Relaxed structures from a DFT study of atomic Cl adsorbed on Si-terminated tetragonal MoSi2(112) precovered with 8.1 Cl per nm²

They can include metastable forms and reference structures, such as a clean host or a free molecule. Learned potentials proposed many of the starting structures, and made any amorphous part.

A slab (Cl10Mo24Si60), relaxed in rev-vdW-DF2 with the first 48 atoms held:
94
Lattice="12.8556 0 0 -3.222 9.6417 0 0 0 25" pbc="T T F"
Si 3.178 3.18 6
Si 9.606 3.18 6
Si -0.039 6.394 6
Si 6.389 6.394 6
Si 3.172 9.608 6
Si 9.6 9.608 6
Si 5.609 2.397 6.673
Si 12.036 2.397 6.673
Si 2.392 5.611 6.673
Si 8.82 5.611 6.673
Si -0.825 8.825 6.673
Si 5.603 8.825 6.673
Mo 1.581 1.583 7.321
Mo 8.009 1.583 7.321
Mo 4.793 4.797 7.321
Mo 11.22 4.797 7.321
Mo 1.576 8.011 7.321
Mo 8.004 8.011 7.321
Si 3.982 0.769 7.968
Si 10.41 0.769 7.968
Si 0.765 3.983 7.968
Si 7.193 3.983 7.968
Si 3.977 7.197 7.968
Si 10.404 7.197 7.968
Si 3.196 3.199 8.641
Si 9.624 3.199 8.641
Si -0.02 6.413 8.641
Si 6.407 6.413 8.641
Si 3.191 9.627 8.641
Si 9.619 9.627 8.641
Mo 5.597 2.385 9.289
Mo 12.024 2.385 9.289
Mo 2.38 5.599 9.289
Mo 8.808 5.599 9.289
Mo -0.836 8.813 9.289
Mo 5.591 8.813 9.289
Si 1.57 1.571 9.937
Si 7.997 1.571 9.937
Si 4.781 4.785 9.937
Si 11.209 4.785 9.937
Si 1.564 7.999 9.937
Si 7.992 7.999 9.937
Si 4 0.787 10.609
Si 10.428 0.787 10.609
Si 0.784 4.001 10.609
Si 7.212 4.001 10.609
Si 3.995 7.215 10.609
Si 10.423 7.215 10.609
Mo 3.197 3.194 11.24
Mo 9.601 3.195 11.228
Mo 3.183 9.618 11.225
Mo -0.026 6.404 11.261
Mo 6.406 6.39 11.282
Mo 9.608 9.611 11.276
Si 5.614 2.37 11.88
Si 2.412 5.602 11.864
Si 8.757 5.658 11.892
Si -0.823 8.825 11.873
Si 5.581 8.831 11.894
Si 12.002 2.377 12.035
Si 8.018 1.611 12.534
Si -1.46 4.739 12.554
Si 1.607 1.611 12.669
Si 4.796 4.774 12.705
Si 1.629 8.057 12.682
Si 8.039 8.024 12.777
Mo 4.012 0.788 13.129
Mo 3.985 7.218 13.111
Mo 10.371 0.798 13.194
Mo 7.228 3.931 13.219
Mo 0.881 4.041 13.172
Mo -2.382 7.229 13.188
Si 3.225 3.118 13.8
Si 0.088 6.405 13.815
Si 6.275 6.679 13.821
Si -3.07 9.553 13.797
Si 9.583 4.832 13.972
Si 2.989 9.363 14.365
Si 5.731 2.22 14.457
Si 9.161 2.593 14.508
Si 2.642 5.549 14.482
Si -0.528 8.708 14.489
Si 5.479 9 14.535
Si 11.77 1.374 15.137
Cl -0.008 3.248 15.443
Cl 6.768 5.281 15.386
Cl 9.871 6.345 15.562
Cl 2.425 8.79 16.318
Cl 5.38 2.518 16.5
Cl -0.916 8.827 16.537
Cl 8.863 2.57 16.583
Cl 2.665 5.324 16.556
Cl 5.738 8.565 16.57
Cl 11.829 0.724 17.084

A slab (Cl10Mo24Si60), relaxed in rev-vdW-DF2 with the first 48 atoms held:
94
Lattice="12.8556 0 0 -3.222 9.6417 0 0 0 25" pbc="T T F"
Si 3.178 3.18 6
Si 9.606 3.18 6
Si -0.039 6.394 6
Si 6.389 6.394 6
Si 3.172 9.608 6
Si 9.6 9.608 6
Si 5.609 2.397 6.673
Si 12.036 2.397 6.673
Si 2.392 5.611 6.673
Si 8.82 5.611 6.673
Si -0.825 8.825 6.673
Si 5.603 8.825 6.673
Mo 1.581 1.583 7.321
Mo 8.009 1.583 7.321
Mo 4.793 4.797 7.321
Mo 11.22 4.797 7.321
Mo 1.576 8.011 7.321
Mo 8.004 8.011 7.321
Si 3.982 0.769 7.968
Si 10.41 0.769 7.968
Si 0.765 3.983 7.968
Si 7.193 3.983 7.968
Si 3.977 7.197 7.968
Si 10.404 7.197 7.968
Si 3.196 3.199 8.641
Si 9.624 3.199 8.641
Si -0.02 6.413 8.641
Si 6.407 6.413 8.641
Si 3.191 9.627 8.641
Si 9.619 9.627 8.641
Mo 5.597 2.385 9.289
Mo 12.024 2.385 9.289
Mo 2.38 5.599 9.289
Mo 8.808 5.599 9.289
Mo -0.836 8.813 9.289
Mo 5.591 8.813 9.289
Si 1.57 1.571 9.937
Si 7.997 1.571 9.937
Si 4.781 4.785 9.937
Si 11.209 4.785 9.937
Si 1.564 7.999 9.937
Si 7.992 7.999 9.937
Si 4 0.787 10.609
Si 10.428 0.787 10.609
Si 0.784 4.001 10.609
Si 7.212 4.001 10.609
Si 3.995 7.215 10.609
Si 10.423 7.215 10.609
Mo -0.043 6.405 11.227
Mo 6.385 6.406 11.226
Mo 3.194 3.173 11.276
Mo 9.622 3.173 11.276
Mo 3.181 9.617 11.255
Mo 9.609 9.617 11.255
Si 5.626 2.381 11.876
Si 12.053 2.381 11.876
Si -0.862 8.854 11.86
Si 5.565 8.853 11.86
Si 2.366 5.59 12.016
Si 8.794 5.59 12.016
Si -1.61 4.842 12.614
Si 4.818 4.842 12.614
Si 1.677 7.968 12.578
Si 8.105 7.969 12.577
Si 1.63 1.572 12.761
Si 8.058 1.572 12.761
Mo 4.049 0.792 13.197
Mo 10.477 0.792 13.197
Mo 0.778 3.986 13.165
Mo 7.206 3.986 13.165
Mo -2.396 7.24 13.184
Mo 4.032 7.239 13.184
Si 3.402 3.144 13.79
Si 9.829 3.144 13.79
Si -3.163 9.566 13.816
Si 3.265 9.565 13.816
Si -0.196 8.18 14.064
Si 6.232 8.178 14.064
Si -0.321 5.878 14.4
Si 6.106 5.876 14.401
Si -0.444 2.209 14.491
Si 5.986 2.209 14.492
Si 2.125 4.575 15.124
Si 8.552 4.574 15.125
Cl 2.924 6.588 15.402
Cl 9.352 6.588 15.402
Cl 0.134 9.635 15.64
Cl 6.562 9.633 15.64
Cl -0.599 5.779 16.496
Cl 5.829 5.78 16.498
Cl -0.646 2.116 16.568
Cl 5.783 2.117 16.568
Cl 2.304 3.889 17.058
Cl 8.732 3.889 17.059

A slab (Cl10Mo24Si60), relaxed in rev-vdW-DF2 with the first 48 atoms held:
94
Lattice="12.8556 0 0 -3.222 9.6417 0 0 0 25" pbc="T T F"
Si 3.178 3.18 6
Si 9.606 3.18 6
Si -0.039 6.394 6
Si 6.389 6.394 6
Si 3.172 9.608 6
Si 9.6 9.608 6
Si 5.609 2.397 6.673
Si 12.036 2.397 6.673
Si 2.392 5.611 6.673
Si 8.82 5.611 6.673
Si -0.825 8.825 6.673
Si 5.603 8.825 6.673
Mo 1.581 1.583 7.321
Mo 8.009 1.583 7.321
Mo 4.793 4.797 7.321
Mo 11.22 4.797 7.321
Mo 1.576 8.011 7.321
Mo 8.004 8.011 7.321
Si 3.982 0.769 7.968
Si 10.41 0.769 7.968
Si 0.765 3.983 7.968
Si 7.193 3.983 7.968
Si 3.977 7.197 7.968
Si 10.404 7.197 7.968
Si 3.196 3.199 8.641
Si 9.624 3.199 8.641
Si -0.02 6.413 8.641
Si 6.407 6.413 8.641
Si 3.191 9.627 8.641
Si 9.619 9.627 8.641
Mo 5.597 2.385 9.289
Mo 12.024 2.385 9.289
Mo 2.38 5.599 9.289
Mo 8.808 5.599 9.289
Mo -0.836 8.813 9.289
Mo 5.591 8.813 9.289
Si 1.57 1.571 9.937
Si 7.997 1.571 9.937
Si 4.781 4.785 9.937
Si 11.209 4.785 9.937
Si 1.564 7.999 9.937
Si 7.992 7.999 9.937
Si 4 0.787 10.609
Si 10.428 0.787 10.609
Si 0.784 4.001 10.609
Si 7.212 4.001 10.609
Si 3.995 7.215 10.609
Si 10.423 7.215 10.609
Mo -0.043 6.413 11.227
Mo 6.399 6.408 11.228
Mo 3.183 9.613 11.243
Mo 3.196 3.184 11.281
Mo 9.633 3.175 11.26
Mo 9.597 9.607 11.282
Si 5.626 2.395 11.87
Si 12.056 2.374 11.877
Si 8.786 5.615 11.882
Si 5.572 8.844 11.864
Si -0.886 8.887 11.877
Si 2.37 5.578 12.023
Si 1.729 7.957 12.523
Si -1.613 4.827 12.576
Si 4.838 4.85 12.623
Si 8.11 7.936 12.611
Si 8.019 1.572 12.717
Si 1.637 1.596 12.838
Mo 7.248 3.991 13.124
Mo 4.073 0.813 13.193
Mo 10.432 0.808 13.206
Mo 0.738 4.017 13.185
Mo 4.051 7.236 13.184
Mo 10.456 7.154 13.237
Si -0.06 0.207 13.848
Si 9.659 3.147 13.797
Si 3.417 3.155 13.809
Si 3.267 9.558 13.803
Si -0.078 8.116 13.974
Si 6.238 8.13 14.076
Si 6.058 2.202 14.48
Si -0.768 2.525 14.531
Si 9.05 5.367 14.476
Si 6.16 5.814 14.466
Si -0.389 5.871 14.485
Si 2.12 4.577 15.13
Cl 2.914 6.593 15.394
Cl 9.887 8.416 15.454
Cl 9.703 0.015 15.607
Cl 0.209 9.591 15.587
Cl 5.725 5.628 16.502
Cl 6.031 2.085 16.566
Cl 11.931 2.336 16.605
Cl 9.027 5.339 16.56
Cl -0.536 5.932 16.587
Cl 2.251 3.884 17.066

A slab (Cl11Mo24Si60), relaxed in rev-vdW-DF2 with the first 48 atoms held:
95
Lattice="12.8556 0 0 -3.222 9.6417 0 0 0 25" pbc="T T F"
Si 3.178 3.18 6
Si 9.606 3.18 6
Si -0.039 6.394 6
Si 6.389 6.394 6
Si 3.172 9.608 6
Si 9.6 9.608 6
Si 5.609 2.397 6.673
Si 12.036 2.397 6.673
Si 2.392 5.611 6.673
Si 8.82 5.611 6.673
Si -0.825 8.825 6.673
Si 5.603 8.825 6.673
Mo 1.581 1.583 7.321
Mo 8.009 1.583 7.321
Mo 4.793 4.797 7.321
Mo 11.22 4.797 7.321
Mo 1.576 8.011 7.321
Mo 8.004 8.011 7.321
Si 3.982 0.769 7.968
Si 10.41 0.769 7.968
Si 0.765 3.983 7.968
Si 7.193 3.983 7.968
Si 3.977 7.197 7.968
Si 10.404 7.197 7.968
Si 3.196 3.199 8.641
Si 9.624 3.199 8.641
Si -0.02 6.413 8.641
Si 6.407 6.413 8.641
Si 3.191 9.627 8.641
Si 9.619 9.627 8.641
Mo 5.597 2.385 9.289
Mo 12.024 2.385 9.289
Mo 2.38 5.599 9.289
Mo 8.808 5.599 9.289
Mo -0.836 8.813 9.289
Mo 5.591 8.813 9.289
Si 1.57 1.571 9.937
Si 7.997 1.571 9.937
Si 4.781 4.785 9.937
Si 11.209 4.785 9.937
Si 1.564 7.999 9.937
Si 7.992 7.999 9.937
Si 4 0.787 10.609
Si 10.428 0.787 10.609
Si 0.784 4.001 10.609
Si 7.212 4.001 10.609
Si 3.995 7.215 10.609
Si 10.423 7.215 10.609
Mo 9.607 3.191 11.222
Mo 3.174 9.624 11.234
Mo 3.203 3.177 11.254
Mo -0.021 6.414 11.26
Mo 6.404 6.394 11.277
Mo 9.611 9.605 11.264
Si 5.59 2.372 11.922
Si 2.425 5.602 11.868
Si 8.755 5.656 11.872
Si -0.825 8.834 11.878
Si 5.586 8.831 11.891
Si 12.008 2.373 12.025
Si 8.06 1.6 12.526
Si -1.475 4.74 12.531
Si 1.592 1.602 12.612
Si 1.633 8.074 12.642
Si 4.825 4.766 12.728
Si 8.041 8.018 12.779
Mo 3.988 7.238 13.122
Mo 3.998 0.764 13.25
Mo 10.399 0.792 13.192
Mo 7.267 3.931 13.205
Mo 0.86 4.041 13.152
Mo -2.387 7.217 13.177
Si 3.164 3.282 13.822
Si 0.091 6.35 13.796
Si 6.292 6.655 13.821
Si -3.022 9.557 13.778
Si 9.57 4.88 13.963
Si 6.153 2.005 14.43
Si 2.974 9.241 14.438
Si 9.298 2.636 14.483
Si 2.611 5.625 14.509
Si -0.496 8.536 14.48
Si 5.553 8.967 14.536
Si 11.816 1.351 15.135
Cl -0.043 3.269 15.421
Cl 6.731 5.246 15.388
Cl 3.103 1.867 15.466
Cl 9.826 6.352 15.562
Cl 2.456 8.742 16.411
Cl 5.979 2.398 16.485
Cl -0.852 8.585 16.537
Cl 9.229 2.727 16.587
Cl 2.599 5.336 16.578
Cl 5.778 8.609 16.586
Cl 11.966 0.65 17.064

A slab (Cl11Mo24Si60), relaxed in rev-vdW-DF2 with the first 48 atoms held:
95
Lattice="12.8556 0 0 -3.222 9.6417 0 0 0 25" pbc="T T F"
Si 3.178 3.18 6
Si 9.606 3.18 6
Si -0.039 6.394 6
Si 6.389 6.394 6
Si 3.172 9.608 6
Si 9.6 9.608 6
Si 5.609 2.397 6.673
Si 12.036 2.397 6.673
Si 2.392 5.611 6.673
Si 8.82 5.611 6.673
Si -0.825 8.825 6.673
Si 5.603 8.825 6.673
Mo 1.581 1.583 7.321
Mo 8.009 1.583 7.321
Mo 4.793 4.797 7.321
Mo 11.22 4.797 7.321
Mo 1.576 8.011 7.321
Mo 8.004 8.011 7.321
Si 3.982 0.769 7.968
Si 10.41 0.769 7.968
Si 0.765 3.983 7.968
Si 7.193 3.983 7.968
Si 3.977 7.197 7.968
Si 10.404 7.197 7.968
Si 3.196 3.199 8.641
Si 9.624 3.199 8.641
Si -0.02 6.413 8.641
Si 6.407 6.413 8.641
Si 3.191 9.627 8.641
Si 9.619 9.627 8.641
Mo 5.597 2.385 9.289
Mo 12.024 2.385 9.289
Mo 2.38 5.599 9.289
Mo 8.808 5.599 9.289
Mo -0.836 8.813 9.289
Mo 5.591 8.813 9.289
Si 1.57 1.571 9.937
Si 7.997 1.571 9.937
Si 4.781 4.785 9.937
Si 11.209 4.785 9.937
Si 1.564 7.999 9.937
Si 7.992 7.999 9.937
Si 4 0.787 10.609
Si 10.428 0.787 10.609
Si 0.784 4.001 10.609
Si 7.212 4.001 10.609
Si 3.995 7.215 10.609
Si 10.423 7.215 10.609
Mo 9.607 3.192 11.221
Mo 3.175 9.624 11.234
Mo 3.204 3.177 11.254
Mo -0.022 6.414 11.261
Mo 6.404 6.394 11.277
Mo 9.61 9.605 11.265
Si 5.591 2.372 11.923
Si 2.424 5.603 11.868
Si 8.755 5.657 11.872
Si -0.825 8.834 11.877
Si 5.587 8.831 11.891
Si 12.008 2.373 12.024
Si 8.06 1.601 12.525
Si -1.476 4.74 12.533
Si 1.593 1.601 12.614
Si 1.633 8.073 12.641
Si 4.826 4.768 12.726
Si 8.041 8.018 12.781
Mo 3.988 7.238 13.121
Mo 4.001 0.762 13.248
Mo 10.397 0.793 13.191
Mo 7.269 3.933 13.206
Mo 0.86 4.041 13.152
Mo -2.387 7.218 13.178
Si 3.165 3.283 13.819
Si 0.092 6.349 13.798
Si 6.292 6.656 13.822
Si -3.022 9.557 13.779
Si 9.57 4.887 13.965
Si 6.161 2.001 14.429
Si 2.974 9.239 14.438
Si 9.304 2.642 14.478
Si 2.614 5.624 14.509
Si -0.495 8.537 14.479
Si 5.552 8.97 14.535
Si 11.815 1.351 15.134
Cl -0.039 3.267 15.421
Cl 6.73 5.246 15.389
Cl 3.112 1.869 15.463
Cl 9.825 6.359 15.565
Cl 2.455 8.739 16.41
Cl 5.986 2.394 16.484
Cl -0.852 8.588 16.536
Cl 9.234 2.733 16.584
Cl 2.608 5.332 16.578
Cl 5.775 8.615 16.586
Cl 11.966 0.652 17.063

A slab (Cl11Mo24Si60), relaxed in rev-vdW-DF2 with the first 48 atoms held:
95
Lattice="12.8556 0 0 -3.222 9.6417 0 0 0 25" pbc="T T F"
Si 3.178 3.18 6
Si 9.606 3.18 6
Si -0.039 6.394 6
Si 6.389 6.394 6
Si 3.172 9.608 6
Si 9.6 9.608 6
Si 5.609 2.397 6.673
Si 12.036 2.397 6.673
Si 2.392 5.611 6.673
Si 8.82 5.611 6.673
Si -0.825 8.825 6.673
Si 5.603 8.825 6.673
Mo 1.581 1.583 7.321
Mo 8.009 1.583 7.321
Mo 4.793 4.797 7.321
Mo 11.22 4.797 7.321
Mo 1.576 8.011 7.321
Mo 8.004 8.011 7.321
Si 3.982 0.769 7.968
Si 10.41 0.769 7.968
Si 0.765 3.983 7.968
Si 7.193 3.983 7.968
Si 3.977 7.197 7.968
Si 10.404 7.197 7.968
Si 3.196 3.199 8.641
Si 9.624 3.199 8.641
Si -0.02 6.413 8.641
Si 6.407 6.413 8.641
Si 3.191 9.627 8.641
Si 9.619 9.627 8.641
Mo 5.597 2.385 9.289
Mo 12.024 2.385 9.289
Mo 2.38 5.599 9.289
Mo 8.808 5.599 9.289
Mo -0.836 8.813 9.289
Mo 5.591 8.813 9.289
Si 1.57 1.571 9.937
Si 7.997 1.571 9.937
Si 4.781 4.785 9.937
Si 11.209 4.785 9.937
Si 1.564 7.999 9.937
Si 7.992 7.999 9.937
Si 4 0.787 10.609
Si 10.428 0.787 10.609
Si 0.784 4.001 10.609
Si 7.212 4.001 10.609
Si 3.995 7.215 10.609
Si 10.423 7.215 10.609
Mo 3.197 3.185 11.229
Mo 9.605 3.197 11.237
Mo 3.185 9.619 11.217
Mo -0.019 6.411 11.299
Mo 6.4 6.387 11.276
Mo 9.597 9.617 11.257
Si 5.617 2.37 11.877
Si 2.394 5.606 11.884
Si 8.756 5.662 11.894
Si -0.807 8.805 11.87
Si 5.575 8.828 11.896
Si 12.006 2.379 12.03
Si 8.017 1.609 12.526
Si -1.475 4.723 12.561
Si 1.593 1.603 12.662
Si 4.789 4.759 12.696
Si 1.627 8.058 12.656
Si 8.016 8.002 12.763
Mo 4.013 0.785 13.114
Mo 3.988 7.219 13.104
Mo 10.372 0.797 13.205
Mo 7.227 3.925 13.22
Mo 0.895 4.03 13.17
Mo -2.374 7.283 13.203
Si 3.244 3.082 13.788
Si 6.275 6.668 13.834
Si -3.204 9.604 13.753
Si 9.562 4.863 13.992
Si -0.092 6.258 13.989
Si 2.931 9.301 14.387
Si 5.766 2.166 14.456
Si 9.144 2.61 14.512
Si 2.852 5.41 14.48
Si 5.456 8.99 14.533
Si -0.859 9.103 14.481
Si 11.699 1.443 15.158
Cl 0.047 3.214 15.449
Cl 6.7 5.237 15.39
Cl 9.698 6.455 15.525
Cl 0.137 6.427 16.085
Cl 2.427 8.795 16.362
Cl 5.42 2.457 16.494
Cl 3.173 5.164 16.529
Cl -1.088 9.455 16.521
Cl 8.839 2.587 16.587
Cl 5.73 8.548 16.564
Cl 11.724 0.78 17.095

A slab (Cl11Mo24Si60), relaxed in rev-vdW-DF2 with the first 48 atoms held:
95
Lattice="12.8556 0 0 -3.222 9.6417 0 0 0 25" pbc="T T F"
Si 3.178 3.18 6
Si 9.606 3.18 6
Si -0.039 6.394 6
Si 6.389 6.394 6
Si 3.172 9.608 6
Si 9.6 9.608 6
Si 5.609 2.397 6.673
Si 12.036 2.397 6.673
Si 2.392 5.611 6.673
Si 8.82 5.611 6.673
Si -0.825 8.825 6.673
Si 5.603 8.825 6.673
Mo 1.581 1.583 7.321
Mo 8.009 1.583 7.321
Mo 4.793 4.797 7.321
Mo 11.22 4.797 7.321
Mo 1.576 8.011 7.321
Mo 8.004 8.011 7.321
Si 3.982 0.769 7.968
Si 10.41 0.769 7.968
Si 0.765 3.983 7.968
Si 7.193 3.983 7.968
Si 3.977 7.197 7.968
Si 10.404 7.197 7.968
Si 3.196 3.199 8.641
Si 9.624 3.199 8.641
Si -0.02 6.413 8.641
Si 6.407 6.413 8.641
Si 3.191 9.627 8.641
Si 9.619 9.627 8.641
Mo 5.597 2.385 9.289
Mo 12.024 2.385 9.289
Mo 2.38 5.599 9.289
Mo 8.808 5.599 9.289
Mo -0.836 8.813 9.289
Mo 5.591 8.813 9.289
Si 1.57 1.571 9.937
Si 7.997 1.571 9.937
Si 4.781 4.785 9.937
Si 11.209 4.785 9.937
Si 1.564 7.999 9.937
Si 7.992 7.999 9.937
Si 4 0.787 10.609
Si 10.428 0.787 10.609
Si 0.784 4.001 10.609
Si 7.212 4.001 10.609
Si 3.995 7.215 10.609
Si 10.423 7.215 10.609
Mo 3.192 3.195 11.23
Mo 9.618 3.194 11.227
Mo -0.036 6.396 11.269
Mo 6.392 6.393 11.284
Mo 3.196 9.616 11.268
Mo 9.614 9.609 11.25
Si 5.576 2.388 11.885
Si 12.007 2.358 11.904
Si 2.343 5.662 11.88
Si 8.763 5.669 11.886
Si -0.852 8.823 11.891
Si 5.62 8.819 11.879
Si 1.607 1.613 12.53
Si -1.443 4.707 12.532
Si 4.968 4.716 12.549
Si 8.046 1.612 12.561
Si 1.594 8.042 12.762
Si 8.067 8.08 12.758
Mo 3.982 0.804 13.147
Mo 10.415 0.813 13.166
Mo 0.863 3.927 13.206
Mo 7.269 3.918 13.228
Mo -2.415 7.248 13.216
Mo 4.014 7.253 13.186
Si -0.079 6.706 13.817
Si 6.379 6.688 13.832
Si 3.222 9.583 13.815
Si 9.604 4.758 13.926
Si 3.165 4.823 13.97
Si -0.58 2.174 14.445
Si 9.456 9.412 14.398
Si 5.795 2.168 14.477
Si 2.808 2.564 14.522
Si -0.86 9.04 14.524
Si 5.665 8.957 14.543
Si 9.237 2.535 14.555
Cl 6.718 5.229 15.401
Cl 0.329 5.268 15.357
Cl 9.881 6.193 15.52
Cl 3.358 6.37 15.527
Cl 8.878 8.964 16.387
Cl -0.812 2.59 16.477
Cl 5.653 2.196 16.551
Cl 2.437 2.538 16.571
Cl 8.858 2.575 16.597
Cl -0.496 8.651 16.553
Cl 5.437 8.753 16.608

A slab (Cl10Mo24Si60), relaxed in rev-vdW-DF2 with the first 48 atoms held:
94
Lattice="12.8556 0 0 -3.222 9.6417 0 0 0 25" pbc="T T F"
Si 3.178 3.18 6
Si 9.606 3.18 6
Si -0.039 6.394 6
Si 6.389 6.394 6
Si 3.172 9.608 6
Si 9.6 9.608 6
Si 5.609 2.397 6.673
Si 12.036 2.397 6.673
Si 2.392 5.611 6.673
Si 8.82 5.611 6.673
Si -0.825 8.825 6.673
Si 5.603 8.825 6.673
Mo 1.581 1.583 7.321
Mo 8.009 1.583 7.321
Mo 4.793 4.797 7.321
Mo 11.22 4.797 7.321
Mo 1.576 8.011 7.321
Mo 8.004 8.011 7.321
Si 3.982 0.769 7.968
Si 10.41 0.769 7.968
Si 0.765 3.983 7.968
Si 7.193 3.983 7.968
Si 3.977 7.197 7.968
Si 10.404 7.197 7.968
Si 3.196 3.199 8.641
Si 9.624 3.199 8.641
Si -0.02 6.413 8.641
Si 6.407 6.413 8.641
Si 3.191 9.627 8.641
Si 9.619 9.627 8.641
Mo 5.597 2.385 9.289
Mo 12.024 2.385 9.289
Mo 2.38 5.599 9.289
Mo 8.808 5.599 9.289
Mo -0.836 8.813 9.289
Mo 5.591 8.813 9.289
Si 1.57 1.571 9.937
Si 7.997 1.571 9.937
Si 4.781 4.785 9.937
Si 11.209 4.785 9.937
Si 1.564 7.999 9.937
Si 7.992 7.999 9.937
Si 4 0.787 10.609
Si 10.428 0.787 10.609
Si 0.784 4.001 10.609
Si 7.212 4.001 10.609
Si 3.995 7.215 10.609
Si 10.423 7.215 10.609
Mo 9.611 3.194 11.231
Mo 3.187 3.183 11.264
Mo -0.021 6.408 11.274
Mo 6.399 6.388 11.259
Mo 3.189 9.632 11.268
Mo 9.623 9.608 11.278
Si 5.537 2.455 11.827
Si 2.419 5.608 11.869
Si 8.753 5.642 11.877
Si -0.824 8.821 11.87
Si 5.596 8.797 11.899
Si 12.021 2.366 12.028
Si 8.184 1.563 12.458
Si -1.499 4.741 12.551
Si 1.622 8.048 12.612
Si 1.606 1.595 12.684
Si 4.8 4.791 12.707
Si 8.017 7.976 12.791
Mo 3.999 7.224 13.146
Mo 4.007 0.717 13.199
Mo 10.427 0.765 13.203
Mo 7.236 3.94 13.207
Mo 0.843 4.039 13.171
Mo -2.397 7.209 13.202
Si 3.131 3.374 13.802
Si 0.062 6.386 13.82
Si -3.067 9.552 13.793
Si 6.322 1.669 13.904
Si 6.333 6.423 13.852
Si 9.527 4.842 14.002
Si 9.222 2.575 14.5
Si 2.465 5.741 14.517
Si -0.585 8.638 14.478
Si 5.837 8.701 14.531
Si 2.906 9.087 14.501
Si 11.789 1.368 15.151
Cl 3.729 2.106 15.436
Cl -0.042 3.273 15.436
Cl 6.559 5 15.524
Cl 9.736 6.361 15.578
Cl 8.691 2.434 16.532
Cl -0.884 8.741 16.541
Cl 2.479 5.458 16.591
Cl 5.866 8.432 16.6
Cl 2.512 9.01 16.553
Cl 11.835 0.762 17.114
